Relaxed surfaces of NaBiS2 (R-3m)

Miller indices refer to the conventional cell with roughly a = 4.0 Å, c = 20.3 Å. A slab's termination, or an adsorbate's site, needn't be the most stable one. Unless it was free, the lattice is the bulk crystal's, which may come from another functional.

A (10-14) slab (5 Bi, 5 Na and 10 S atoms), relaxed in r2SCAN:
20
Lattice="4.0444 0 0 0 8.2105 0 0 0 26.4287" pbc="T T F"
Na 2.022 2.26 7.494
S 0 4.392 7.467
Bi 2.022 6.226 7.526
S 0 0.188 7.56
S 2.022 6.311 10.123
Bi 0 0.192 10.219
Na 0 4.223 10.316
S 2.022 2.107 10.366
S 0 0.115 13.223
Bi 2.022 2.113 13.214
S 0 4.111 13.205
Na 2.022 6.218 13.214
Na 0 0.003 16.113
S 2.022 2.119 16.063
Bi 0 4.034 16.209
S 2.022 6.125 16.306
Na 2.022 1.966 18.935
S 0 4.038 18.869
Bi 2.022 6.211 18.903
S 0 8.045 18.962

A (10-17) slab (14 Bi, 14 Na and 28 S atoms), relaxed in r2SCAN:
56
Lattice="8.0889 0 0 -2.0222 10.6017 0 0 0 30.4373" pbc="T T F"
Na 6.067 10.307 7.542
S -0.041 8.563 8.046
S 4.089 8.561 8.048
Bi 2.016 6.46 8.642
Bi 6.061 6.626 8.634
S 0.038 4.72 9.082
S 4.008 4.74 9.1
Na 2.037 2.817 9.781
Na 6.05 2.844 9.771
S -0.008 0.725 10.115
S 4.05 0.723 10.23
Bi 0.013 9.408 10.56
Bi 4.033 9.416 10.561
S 2.013 7.388 11.091
S 6.073 7.379 11.125
Na 0 5.359 11.857
Na 4.044 5.365 11.865
S 2.017 3.364 12.532
S 6.071 3.365 12.52
Bi 0 1.421 13.048
Bi 4.045 1.385 12.988
S 0 10.112 13.491
S 4.044 10.109 13.491
Na 2.026 8.13 14.127
Na 6.063 8.132 14.126
S 0.002 6.114 14.738
S 4.042 6.067 14.683
Bi 2.052 4.148 15.221
Bi 6.037 4.151 15.216
S -0.002 2.185 15.7
S 4.046 2.232 15.755
Na 2.026 0.167 16.312
Na 6.063 0.169 16.31
S 2.022 8.791 16.947
S 6.066 8.789 16.947
Bi 0 6.878 17.39
Bi 4.044 6.914 17.449
S 2.017 4.934 17.917
S 6.071 4.935 17.906
Na 0 2.94 18.58
Na 4.045 2.934 18.573
S 2.016 0.919 19.312
S 6.076 0.911 19.346
Bi 2.034 9.485 19.876
Bi 6.054 9.492 19.878
S 4.039 7.576 20.208
S 0.008 7.574 20.322
Na 2.039 5.455 20.667
Na 6.052 5.482 20.656
S 4.081 3.559 21.337
S -0.038 3.579 21.355
Bi 2.028 1.673 21.803
Bi 6.073 1.839 21.796
S 1.978 10.34 22.39
S 6.108 10.337 22.391
Na -0.001 8.594 22.895

A (21-34) slab (8 Bi, 8 Na and 16 S atoms), relaxed in r2SCAN:
32
Lattice="7.1453 0 0 2.2893 10.4528 0 0 0 23.8238" pbc="T T F"
S 4.748 2.112 7.491
S 2.434 7.387 7.533
Bi 3.739 4.654 7.591
Na 8.384 9.984 7.585
S 1.297 0.462 8.712
S 5.817 5.623 8.687
Bi 4.408 8.416 8.738
Na 7.08 3.022 8.758
Bi 3.618 1.487 9.809
S 2.406 4.201 9.75
Na 8.252 6.826 9.903
S 7.102 9.511 10.099
S 3.593 7.929 11.225
Na 0.033 0.083 11.259
S 5.878 2.678 11.279
Bi 4.779 5.075 11.337
S 2.412 0.984 12.545
Bi 5.801 9.04 12.486
Na 1.111 3.578 12.565
S 6.986 6.185 12.599
S 3.477 4.603 13.725
Na 2.327 7.288 13.921
Bi 4.672 2.175 14.015
S 8.173 9.914 14.073
Na 1.21 0.639 15.065
S 6.993 3.199 15.112
Bi 6.171 5.699 15.086
S 4.762 8.492 15.137
Na 2.196 4.131 16.238
Bi 6.84 9.46 16.233
S 3.542 1.55 16.332
S 8.146 6.727 16.291
